Relaxed structures from a DFT study of these cases:
- an O vacancy with added F near the interface of amorphous Al2O3 on amorphous InGaZn4O7
- an O vacancy near the interface of amorphous Al2O3 on amorphous InGaZn4O7

They can include metastable forms and reference structures, such as a clean host or a free molecule. Learned potentials proposed many of the starting structures, and made any amorphous part.

A periodic cell (Al52FGa11In11O155Zn44, charge -1), relaxed in r2SCAN:
274
Lattice="11 0 0 0 11 0 0 0 25.5228" pbc="T T T"
O 2.156 0.303 0.014
Zn 3.545 4.384 0.043
Al 3.594 1.339 0.057
Zn 0.53 1.316 0.184
O 5.488 3.86 0.183
O 8.537 7.751 0.174
Al 10.659 4.573 0.358
Zn 2.238 6.939 0.354
Zn 10.496 7.902 0.417
Zn 5.063 8.616 0.38
Ga 6.621 0.492 0.515
O 6.987 9.723 0.576
In 7.537 5.816 0.668
O 3.179 8.818 0.786
Zn 8.602 2.292 1.423
O 2.976 5.591 1.447
O 5.989 7.196 1.447
O 3.937 1.853 1.718
O 10.414 1.547 1.837
O 6.857 1.354 2.125
O 7.747 3.971 2.073
O 0.851 7.594 2.101
In 7.737 8.451 2.118
O 10.838 4.464 2.15
In 5.684 3.183 2.28
Zn 4.441 6.508 2.395
Zn 1.338 5.7 2.588
O 8.672 6.594 2.576
Zn 2.344 8.88 2.624
Zn 10.721 10.888 2.803
O 9.532 9.362 2.953
Ga 3.039 0.936 3.07
O 1.667 10.661 3.056
Zn 0.326 2.764 3.167
O 4.853 4.866 3.334
Zn 10.466 7.675 3.537
In 8.939 4.807 3.642
O 3.783 7.904 3.63
O 6.943 9.58 3.653
O 2.151 2.419 3.819
O 4.396 10.973 3.84
Zn 6.301 0.616 3.861
O 5.49 2.506 4.389
Zn 5.264 8.938 4.448
O 1.945 5.451 4.453
Ga 8.642 10.013 4.6
O 10.198 3.35 4.714
In 3.42 3.829 4.687
O 10.283 0.156 4.797
Zn 5.735 5.733 4.84
O 0.908 8.355 4.864
O 9.951 6.283 5.044
Zn 2.595 7.294 5.083
Zn 1.009 10.3 5.238
O 7.561 5 5.281
O 7.672 0.437 5.356
O 6.347 7.368 5.571
Zn 4.303 0.5 5.722
In 0.378 4.806 5.759
O 8.918 8.626 5.78
Zn 9.449 1.57 5.919
Ga 8.123 6.852 5.914
O 4.651 4.645 6.11
O 2.448 0.22 6.187
In 6.462 3.222 6.186
O 5.103 9.749 6.21
In 10.737 7.926 6.619
O 1.851 3.57 6.661
O 3.272 7.727 6.832
Zn 6.67 10.796 6.926
O 5.412 1.451 7.041
Zn 1.554 1.639 7.035
O 8.222 2.462 7.147
Zn 5.364 8.153 7.259
O 0.593 6.146 7.433
O 0.761 9.5 7.448
Zn 2.811 9.586 7.431
O 10.734 1.482 7.594
O 8.765 6.896 7.729
Zn 4.711 5.111 7.991
O 6.281 4.036 8.212
Zn 2.371 6.772 8.217
O 6.793 9.618 8.449
Ga 2.009 3.823 8.528
O 5.623 6.755 8.54
Zn 4.271 1.168 8.591
Zn 9.742 2.864 8.553
Zn 0.074 10.844 8.65
Zn 7.034 2.349 8.798
O 2.593 2.103 8.881
Zn 7.333 5.621 8.86
O 3.873 10.284 8.914
Zn 10.281 5.708 8.964
O 3.143 5.12 9.125
In 8.386 8.505 9.177
O 8.824 4.467 9.343
O 0.433 3.996 9.428
O 9.547 10.147 9.702
O 2.374 7.734 9.826
O 5.732 1.39 9.934
O 8.599 2.044 10.076
Zn 5.739 10.229 10.101
O 10.447 7.154 10.239
O 1.197 10.967 10.257
O 7.559 7.066 10.427
Zn 5.554 7.266 10.405
In 2.875 9.599 10.691
Ga 8.598 0.379 10.84
In 2.176 1.694 10.986
Ga 1.1 7.257 11.037
Ga 8.457 3.681 11.121
Zn 3.497 5.114 11.236
O 4.8 8.835 11.239
O 6.631 3.918 11.331
Ga 5.443 2.484 11.383
Zn 0.447 4.39 11.404
Zn 10.82 9.982 11.432
O 7.222 10.357 11.372
O 3.736 3.19 11.471
O 3.547 0.315 11.778
O 9.642 4.942 11.846
Zn 9.003 6.949 11.755
O 1.738 5.773 12.026
O 4.972 6.141 11.956
O 1.231 8.798 12.022
O 9.819 0.433 12.197
O 0.756 2.648 12.17
O 9.453 8.657 12.639
Zn 6.5 5.295 12.784
O 8.459 2.628 12.867
Zn 4.8 7.861 12.994
O 5.666 1.642 13.117
Zn 7.807 9.607 13.062
Ga 10.198 1.998 13.158
Al 4.163 0.539 13.389
O 8.029 6.237 13.598
Zn 0.06 8.582 13.712
Zn 9.716 5.316 13.818
O 3.063 7.544 13.866
Al 2.06 6.086 14.04
Ga 7.142 2.414 14.131
Zn 4.34 3.266 14.074
O 6.398 8.349 14.106
O 3.208 1.669 14.23
Zn 1.581 2.666 14.167
O 2.747 4.433 14.225
O 0.285 6.66 14.223
O 6.222 4.075 14.35
O 4.295 9.999 14.297
O 10.529 3.712 14.359
O 0.167 1.264 14.481
O 7.249 10.675 14.626
O 1.329 9.726 14.688
Al 2.905 8.96 14.903
Al 7.627 7.329 14.966
Al 5.828 9.784 15.27
Al 0.376 10.956 15.562
O 7.832 1.908 15.78
O 9.134 7.82 15.752
Al 8.183 0.188 16.017
O 4.383 5.671 16.021
O 1.89 6.042 16.009
O 9.734 10.375 15.998
O 4.581 3.224 16.133
Al 10.747 3.741 16.088
Al 2.997 4.41 16.148
Al 5.962 4.81 16.07
Al 0.224 6.735 16.07
O 1.5 3.256 16.247
O 6.834 6.433 16.234
O 10.137 5.385 16.512
O 3.288 8.477 16.549
O 5.316 0.165 16.557
O 6.423 8.931 16.72
O 0.517 8.374 16.8
O 0.973 0.511 17.04
O 7.47 4.224 16.994
Al 9.8 8.862 17.033
Al 4.83 1.784 17.111
O 9.882 2.839 17.263
Al 3.468 6.482 17.377
Al 1.609 1.999 17.53
Al 7.971 2.581 17.539
Al 8.628 5.491 17.605
O 7.717 0.082 17.747
Al 1.998 8.721 17.749
Al 6.37 7.471 17.809
O 3.067 4.71 17.936
O 3.281 1.551 17.954
Al 6.087 10.275 17.988
O 6.152 2.383 18.19
F 9.916 7.273 18.18
O 4.95 6.59 18.438
O 2.369 7.229 18.571
O 7.594 6.524 18.669
O 9.533 9.568 18.672
O 1.089 2.934 18.937
O 2.218 10.036 18.859
O 8.763 1.95 19.13
Al 10.196 3.093 19.116
O 9.177 4.599 19.118
O 5.936 8.845 19.081
O 5.079 0.17 19.332
Al 8.945 0.183 19.256
Al 3.309 0.36 19.271
Al 2.494 4.179 19.493
Al 5.705 3.071 19.73
Al 9.96 8.323 19.866
O 3.908 3.072 20.129
O 6.395 4.652 20.108
O 1.115 5.303 20.052
Al 5.168 5.928 20.061
Al 8.11 5.573 20.2
O 0.685 8.388 20.155
O 10.67 0.315 20.292
Al 1.972 6.987 20.296
Al 1.11 10.133 20.415
O 9.272 6.912 20.536
O 3.548 5.559 20.631
Al 5.002 8.633 20.569
O 7.736 10.823 20.553
O 2.413 0.412 20.803
Al 6.087 0.333 20.871
O 10.512 3.065 20.965
O 3.274 8.321 20.973
O 5.889 2.055 21.171
O 5.815 7.151 21.195
Al 0.538 4.408 21.428
O 9.493 9.134 21.581
Al 10.725 1.464 21.684
O 5.261 9.977 21.662
Al 4.25 2.61 21.863
O 2.139 3.774 22.057
O 8.28 5.523 22.087
O 1.793 6.625 22.134
Al 8.992 7.313 22.201
Al 8.418 10.456 22.186
O 0.934 10.043 22.364
O 9.216 1.124 22.53
Al 3.251 5.328 22.499
Al 2.322 0.301 22.581
Al 2.931 8.058 22.74
O 3.933 1.135 22.793
O 4.678 4.066 22.838
O 6.817 0.292 23.007
O 1.045 1.605 22.961
O 10.751 4.822 22.982
O 7.589 7.922 23.027
Al 5.936 7.202 23.086
O 4.17 6.82 23.163
O 10.397 7.482 23.307
Al 10.595 9.29 23.345
O 7.522 3.349 23.438
Al 8.925 4.564 23.361
Al 5.045 10.552 23.392
O 3.229 9.834 23.498
Al 7.878 1.626 23.559
Al 0.784 6.35 23.664
Al 1.617 3.259 23.779
O 8.951 9.927 23.868
Al 6.012 4.2 24.014
O 2.254 5.088 24.105
O 5.716 8.86 24.103
O 6.472 5.872 24.248
O 1.905 7.854 24.229
Al 7.675 8.89 24.548
O 2.983 2.726 24.78
Al 2.094 9.558 25.014
O 5.024 0.406 25.097
O 0.362 3.152 25.113
O 9.046 4.724 25.147
O 0.271 9.538 25.082
O 8.015 1.443 25.289
O 0.321 6.138 25.444

A periodic cell (Al52FGa11In11O155Zn44, charge -1), relaxed in HSE06:
274
Lattice="11 0 0 0 11 0 0 0 25.5228" pbc="T T T"
Al 3.605 1.335 0.017
Zn 3.568 4.384 0.024
Zn 0.551 1.341 0.158
O 5.511 3.873 0.163
O 8.556 7.757 0.16
Al 10.68 4.593 0.331
Zn 2.254 6.938 0.309
Zn 5.077 8.624 0.35
Zn 10.514 7.905 0.42
Ga 6.636 0.489 0.49
O 7.002 9.723 0.555
In 7.561 5.826 0.652
O 3.184 8.817 0.751
Zn 8.616 2.284 1.41
O 2.993 5.607 1.417
O 5.997 7.202 1.411
O 3.954 1.841 1.68
O 10.437 1.55 1.816
O 6.865 1.348 2.099
O 7.771 3.965 2.056
O 10.866 4.481 2.113
O 0.852 7.597 2.101
In 7.744 8.449 2.09
In 5.718 3.184 2.252
Zn 4.455 6.517 2.374
O 8.626 6.575 2.539
Zn 1.362 5.709 2.563
Zn 2.359 8.885 2.588
Zn 10.724 10.891 2.782
O 9.536 9.357 2.928
Ga 3.056 0.95 3.04
O 1.682 10.67 3.036
Zn 0.336 2.79 3.144
O 4.867 4.865 3.297
In 8.94 4.817 3.626
Zn 10.489 7.701 3.552
O 3.788 7.91 3.614
O 6.955 9.578 3.615
O 4.397 0.009 3.846
O 2.18 2.44 3.784
Zn 6.302 0.639 3.853
O 5.554 2.539 4.35
O 1.963 5.457 4.438
Zn 5.296 8.922 4.43
In 3.438 3.848 4.631
Ga 8.635 10.003 4.571
O 10.214 3.389 4.678
O 10.272 0.151 4.772
Zn 5.762 5.694 4.824
O 0.912 8.367 4.884
O 9.963 6.288 5.005
Zn 2.603 7.313 5.077
Zn 1.006 10.31 5.194
O 7.672 0.413 5.348
O 7.585 5.004 5.276
O 6.341 7.351 5.543
Zn 4.248 0.435 5.737
In 0.39 4.82 5.729
O 8.926 8.609 5.733
Zn 9.426 1.522 5.943
Ga 8.119 6.854 5.891
O 4.644 4.623 6.078
O 2.396 0.197 6.212
In 6.451 3.199 6.181
O 5.117 9.728 6.185
In 10.721 7.922 6.613
O 1.807 3.567 6.666
O 3.239 7.729 6.848
Zn 6.64 10.803 6.917
O 5.365 1.445 7.008
Zn 1.524 1.641 7.051
O 8.194 2.441 7.143
Zn 5.311 8.128 7.227
O 0.566 6.143 7.411
O 0.711 9.455 7.511
Zn 2.728 9.571 7.486
O 10.705 1.451 7.606
O 8.756 6.929 7.707
Zn 4.704 5.112 7.963
O 6.277 4.044 8.178
Zn 2.326 6.778 8.242
Ga 1.989 3.821 8.522
O 5.615 6.755 8.52
O 6.777 9.662 8.465
Zn 4.25 1.165 8.582
Zn 9.727 2.849 8.56
Zn 0.045 10.821 8.697
Zn 7.025 2.378 8.815
Zn 7.333 5.628 8.834
O 2.569 2.106 8.886
O 3.828 10.289 8.924
Zn 10.285 5.704 8.974
O 3.133 5.112 9.095
In 8.347 8.527 9.139
O 8.813 4.466 9.34
O 0.423 3.996 9.43
O 9.511 10.127 9.721
O 5.705 1.412 9.919
O 2.38 7.723 9.859
O 8.591 2.043 10.084
Zn 5.724 10.257 10.116
O 10.49 7.106 10.275
O 1.181 10.97 10.29
O 7.557 7.085 10.386
Zn 5.544 7.28 10.383
In 2.854 9.602 10.714
Ga 8.605 0.375 10.85
In 2.169 1.688 10.989
Ga 8.454 3.672 11.124
Ga 1.116 7.282 11.098
Zn 3.498 5.107 11.215
O 4.791 8.846 11.228
O 6.629 3.895 11.337
Ga 5.427 2.472 11.388
Zn 0.444 4.397 11.404
O 7.18 10.446 11.409
O 3.728 3.186 11.459
Zn 10.824 9.958 11.525
Zn 9.005 6.943 11.705
O 3.547 0.326 11.788
O 9.634 4.925 11.852
O 4.971 6.147 11.93
O 1.753 5.766 12.049
O 1.259 8.811 12.072
O 9.825 0.45 12.198
O 0.769 2.658 12.172
O 9.411 8.68 12.559
Zn 6.489 5.293 12.762
O 8.466 2.626 12.88
Zn 4.769 7.867 12.973
O 5.652 1.665 13.139
Zn 7.769 9.623 13.051
Ga 10.212 2.005 13.158
Al 4.148 0.545 13.402
O 8.023 6.24 13.562
Zn 9.716 5.313 13.824
O 3.069 7.548 13.88
Zn 10.752 8.532 13.944
Al 2.084 6.086 14.002
Ga 7.148 2.433 14.134
Zn 4.357 3.253 14.089
O 6.349 8.341 14.11
O 3.204 1.676 14.241
Zn 1.591 2.689 14.176
O 2.797 4.456 14.242
O 0.321 6.616 14.269
O 4.243 10.008 14.321
O 10.528 3.7 14.36
O 6.245 4.096 14.355
O 0.196 1.263 14.465
O 7.229 10.649 14.652
O 1.209 9.649 14.773
Al 7.639 7.365 14.897
Al 2.832 8.959 14.903
Al 5.789 9.775 15.278
O 9.165 8.08 15.407
Al 0.371 10.994 15.585
O 7.808 1.91 15.79
Al 8.149 0.198 16.03
O 1.988 6.044 16.035
O 4.6 3.233 16.136
Al 10.751 3.749 16.083
Al 6.02 4.827 16.064
O 4.477 5.709 16.06
Al 0.335 6.652 16.107
O 9.734 10.46 16.067
O 1.515 3.294 16.243
Al 3.061 4.424 16.153
O 7.046 6.45 16.283
O 10.152 5.394 16.492
O 5.319 0.178 16.561
O 3.205 8.489 16.555
O 6.345 8.911 16.733
O 0.418 8.247 16.926
O 1.018 0.542 17.037
O 7.468 4.219 16.985
Al 9.729 8.863 16.959
Al 4.848 1.798 17.12
O 9.89 2.845 17.25
Al 3.458 6.512 17.372
Al 1.63 2.038 17.523
Al 7.988 2.606 17.539
Al 8.526 5.591 17.562
O 7.707 0.047 17.759
F 9.305 7.288 17.765
Al 1.939 8.714 17.778
O 3.115 4.719 17.938
Al 6.351 7.501 17.868
O 3.295 1.571 17.955
Al 6.072 10.278 17.987
O 6.165 2.384 18.205
O 4.887 6.692 18.467
O 2.332 7.219 18.574
O 9.561 9.553 18.658
O 7.377 6.401 18.779
O 1.099 2.968 18.923
O 2.21 10.044 18.863
O 8.786 1.952 19.105
Al 10.201 3.132 19.087
O 9.18 4.645 19.071
O 6.001 8.877 19.119
Al 8.948 0.184 19.23
O 5.069 0.164 19.318
Al 3.305 0.372 19.259
Al 2.531 4.198 19.492
Al 5.696 3.052 19.749
Al 5.224 5.931 20.035
Al 9.955 8.5 20.005
O 3.903 3.058 20.132
O 1.141 5.304 20.058
O 6.381 4.599 20.189
Al 8.116 5.568 20.189
O 0.686 8.409 20.168
O 10.681 0.3 20.292
Al 1.995 6.983 20.298
O 9.215 7.027 20.437
Al 1.147 10.149 20.424
O 3.588 5.559 20.618
Al 5.02 8.625 20.568
O 7.759 10.839 20.557
Al 6.093 0.318 20.841
O 2.434 0.42 20.805
O 10.519 3.069 20.939
O 3.289 8.325 20.961
O 5.866 2.023 21.177
O 5.825 7.153 21.203
Al 0.573 4.384 21.415
O 9.509 9.191 21.626
Al 10.73 1.469 21.666
O 5.276 9.981 21.654
Al 4.235 2.611 21.868
O 2.174 3.767 22.048
O 8.382 5.536 22.037
O 1.826 6.624 22.117
Al 9.004 7.306 22.161
Al 8.415 10.501 22.212
O 0.945 10.062 22.371
O 9.226 1.149 22.531
Al 3.281 5.332 22.481
Al 2.325 0.314 22.586
Al 2.96 8.057 22.725
O 3.927 1.141 22.814
O 4.689 4.059 22.843
O 1.047 1.625 22.939
O 6.835 0.302 23.01
O 10.792 4.807 22.969
O 7.62 7.918 23.01
Al 5.957 7.211 23.073
O 4.193 6.822 23.163
O 10.42 7.481 23.245
Al 8.96 4.576 23.346
Al 10.604 9.293 23.345
O 7.55 3.378 23.409
Al 5.056 10.555 23.377
Al 7.881 1.655 23.545
O 3.25 9.828 23.477
Al 0.806 6.355 23.632
Al 1.624 3.282 23.765
O 8.963 9.941 23.877
Al 6.033 4.211 23.996
O 2.274 5.099 24.085
O 5.744 8.861 24.078
O 6.513 5.874 24.217
O 1.915 7.861 24.192
Al 7.694 8.887 24.533
O 2.973 2.734 24.781
Al 2.103 9.556 24.979
O 5.037 0.396 25.082
O 0.369 3.17 25.091
O 9.068 4.747 25.124
O 0.284 9.524 25.069
O 8.007 1.469 25.268
O 0.339 6.156 25.411
O 2.162 0.304 25.483

A periodic cell (Al52FGa11In11O155Zn44, charge -1), relaxed in HSE06:
274
Lattice="11 0 0 0 11 0 0 0 25.5228" pbc="T T T"
Al 3.598 1.334 0.035
Zn 3.555 4.381 0.029
Zn 0.538 1.328 0.156
O 5.495 3.856 0.172
O 8.541 7.761 0.165
Al 10.672 4.583 0.334
Zn 2.234 6.951 0.338
Zn 10.5 7.907 0.38
Zn 5.069 8.619 0.359
Ga 6.625 0.49 0.494
O 6.99 9.724 0.559
In 7.555 5.829 0.659
O 3.179 8.822 0.76
Zn 8.608 2.283 1.406
O 2.988 5.604 1.422
O 5.995 7.203 1.426
O 3.947 1.842 1.696
O 10.43 1.548 1.82
O 6.857 1.349 2.101
O 7.764 3.966 2.062
O 10.86 4.474 2.119
O 0.858 7.595 2.098
In 7.741 8.453 2.096
In 5.71 3.184 2.26
Zn 4.45 6.514 2.38
O 8.635 6.581 2.55
Zn 1.356 5.702 2.568
Zn 2.356 8.888 2.597
Zn 10.719 10.892 2.79
O 9.531 9.359 2.937
Ga 3.051 0.949 3.055
Zn 0.331 2.786 3.149
O 1.677 10.67 3.053
O 4.862 4.865 3.308
Zn 10.483 7.693 3.536
In 8.937 4.816 3.63
O 3.788 7.91 3.62
O 6.952 9.577 3.625
O 2.175 2.439 3.799
O 4.397 0.008 3.856
Zn 6.301 0.638 3.858
O 5.549 2.537 4.361
O 1.957 5.453 4.445
Zn 5.292 8.924 4.439
In 3.436 3.848 4.643
Ga 8.635 10.002 4.581
O 10.21 3.386 4.685
O 10.271 0.15 4.782
Zn 5.758 5.695 4.833
O 0.909 8.364 4.876
O 9.96 6.288 5.015
Zn 2.599 7.31 5.075
Zn 1.008 10.308 5.2
O 7.583 5.002 5.281
O 7.671 0.415 5.354
O 6.34 7.349 5.554
Zn 4.256 0.441 5.747
In 0.386 4.818 5.737
O 8.92 8.61 5.75
Zn 9.426 1.531 5.941
Ga 8.117 6.851 5.9
O 4.643 4.623 6.09
O 2.401 0.202 6.216
In 6.451 3.2 6.188
O 5.118 9.727 6.197
In 10.724 7.919 6.605
O 1.807 3.574 6.68
O 3.244 7.726 6.844
Zn 6.645 10.799 6.924
O 5.373 1.445 7.023
Zn 1.531 1.648 7.053
O 8.196 2.443 7.15
Zn 5.317 8.124 7.237
O 0.562 6.145 7.419
O 0.717 9.456 7.496
Zn 2.739 9.57 7.478
O 10.709 1.461 7.607
O 8.747 6.918 7.718
Zn 4.704 5.111 7.978
O 6.276 4.041 8.189
Zn 2.333 6.769 8.23
Ga 1.988 3.823 8.538
O 5.62 6.754 8.539
O 6.791 9.66 8.473
Zn 4.256 1.166 8.597
Zn 9.724 2.851 8.567
Zn 0.049 10.826 8.672
Zn 7.021 2.374 8.82
Zn 7.333 5.627 8.844
O 2.573 2.107 8.895
O 3.843 10.286 8.917
Zn 10.277 5.705 8.983
O 3.132 5.117 9.107
In 8.353 8.517 9.152
O 0.42 3.999 9.443
O 8.81 4.464 9.351
O 9.521 10.127 9.722
O 2.373 7.737 9.838
O 5.712 1.403 9.939
O 8.585 2.044 10.092
Zn 5.739 10.245 10.126
O 10.473 7.122 10.274
O 1.195 10.962 10.268
O 7.567 7.088 10.415
Zn 5.557 7.267 10.408
In 2.871 9.601 10.698
Ga 8.596 0.379 10.855
In 2.169 1.684 10.996
Ga 8.45 3.677 11.136
Ga 1.119 7.252 11.063
O 4.792 8.838 11.236
Zn 3.5 5.104 11.256
Ga 5.43 2.475 11.402
O 6.628 3.9 11.356
Zn 0.439 4.388 11.426
Zn 10.811 9.965 11.437
O 7.208 10.398 11.411
O 3.728 3.181 11.464
O 3.537 0.314 11.792
Zn 9.006 6.959 11.751
O 9.629 4.93 11.863
O 1.746 5.765 12.043
O 4.98 6.144 11.96
O 1.238 8.798 12.033
O 9.833 0.439 12.189
O 0.758 2.639 12.178
O 9.459 8.661 12.654
Zn 6.496 5.287 12.804
O 8.464 2.618 12.89
Zn 4.793 7.869 12.996
O 5.654 1.645 13.137
Zn 7.81 9.611 13.076
Ga 10.202 1.988 13.165
Al 4.153 0.538 13.401
O 8.025 6.243 13.609
Zn 0.071 8.576 13.728
Zn 9.713 5.319 13.835
O 3.063 7.547 13.886
Ga 7.144 2.406 14.148
Zn 4.338 3.252 14.116
Al 2.069 6.086 14.071
O 6.397 8.358 14.111
O 3.2 1.665 14.237
Zn 1.575 2.667 14.184
O 2.752 4.434 14.248
O 0.295 6.659 14.245
O 4.292 10.002 14.314
O 10.542 3.718 14.373
O 6.221 4.064 14.369
O 0.157 1.264 14.499
O 7.253 10.678 14.645
O 1.33 9.732 14.71
Al 2.901 8.962 14.922
Al 7.616 7.333 14.976
Al 5.83 9.788 15.278
Al 0.375 10.962 15.582
O 7.833 1.902 15.799
O 9.116 7.825 15.769
Al 8.18 0.182 16.038
O 4.38 5.66 16.037
O 1.896 6.04 16.028
O 9.735 10.376 16.014
Al 10.758 3.748 16.097
Al 5.962 4.809 16.082
Al 0.235 6.731 16.087
O 4.583 3.218 16.159
Al 3.001 4.407 16.166
O 6.81 6.435 16.23
O 1.504 3.26 16.263
O 10.142 5.391 16.521
O 5.322 0.168 16.57
O 3.281 8.474 16.562
O 6.412 8.929 16.723
O 0.515 8.37 16.807
O 7.477 4.231 16.993
Al 9.798 8.859 17.04
O 0.972 0.526 17.054
Al 4.84 1.78 17.137
O 9.886 2.861 17.273
Al 3.465 6.477 17.386
Al 1.615 2.006 17.546
Al 7.982 2.593 17.543
Al 8.639 5.484 17.615
O 7.718 0.064 17.762
Al 6.366 7.465 17.804
Al 1.994 8.713 17.758
O 3.069 4.71 17.95
O 3.285 1.547 17.966
Al 6.09 10.267 17.992
O 6.164 2.391 18.202
F 9.917 7.278 18.187
O 4.947 6.595 18.445
O 2.365 7.223 18.576
O 7.591 6.513 18.656
O 9.546 9.571 18.676
O 1.093 2.941 18.947
O 2.216 10.031 18.861
O 8.776 1.944 19.119
Al 10.2 3.095 19.121
O 9.175 4.599 19.131
O 5.943 8.84 19.082
O 5.082 0.166 19.331
Al 8.95 0.18 19.256
Al 3.312 0.347 19.271
Al 2.501 4.182 19.505
Al 5.709 3.077 19.738
Al 9.966 8.332 19.87
O 3.917 3.079 20.133
O 6.395 4.658 20.113
O 1.121 5.303 20.059
Al 5.169 5.931 20.062
Al 8.103 5.582 20.198
O 0.69 8.387 20.16
O 10.674 0.315 20.291
Al 1.98 6.984 20.298
Al 1.111 10.134 20.415
O 9.235 6.942 20.526
O 3.553 5.558 20.632
Al 5.012 8.631 20.566
O 7.743 10.826 20.554
O 2.417 0.409 20.797
Al 6.094 0.334 20.868
O 10.516 3.06 20.966
O 3.287 8.314 20.967
O 5.891 2.054 21.169
O 5.821 7.15 21.194
Al 0.547 4.399 21.425
O 9.507 9.142 21.587
Al 10.733 1.459 21.68
O 5.267 9.979 21.653
Al 4.254 2.612 21.863
O 2.15 3.772 22.049
O 8.299 5.525 22.08
O 1.806 6.624 22.127
Al 8.994 7.314 22.197
Al 8.427 10.463 22.183
O 0.937 10.055 22.357
O 9.225 1.124 22.528
Al 3.257 5.327 22.494
Al 2.325 0.304 22.571
Al 2.946 8.053 22.729
O 3.934 1.136 22.787
O 4.685 4.062 22.84
O 6.823 0.295 22.993
O 1.053 1.61 22.95
O 10.761 4.823 22.974
O 7.595 7.919 23.024
Al 5.944 7.2 23.081
O 4.181 6.815 23.159
O 10.405 7.481 23.291
Al 10.598 9.289 23.322
O 7.536 3.354 23.433
Al 8.935 4.569 23.355
Al 5.048 10.551 23.378
Al 7.882 1.629 23.544
O 3.235 9.833 23.479
Al 0.794 6.351 23.646
Al 1.623 3.266 23.766
O 8.954 9.927 23.86
Al 6.024 4.201 24.009
O 2.26 5.088 24.091
O 5.722 8.861 24.085
O 6.483 5.87 24.244
O 1.913 7.857 24.206
Al 7.678 8.893 24.536
O 2.976 2.725 24.778
Al 2.096 9.559 24.985
O 5.029 0.403 25.08
O 0.363 3.162 25.09
O 9.057 4.739 25.136
O 0.277 9.535 25.056
O 8.012 1.443 25.27
O 0.332 6.148 25.424
O 2.158 0.301 25.511
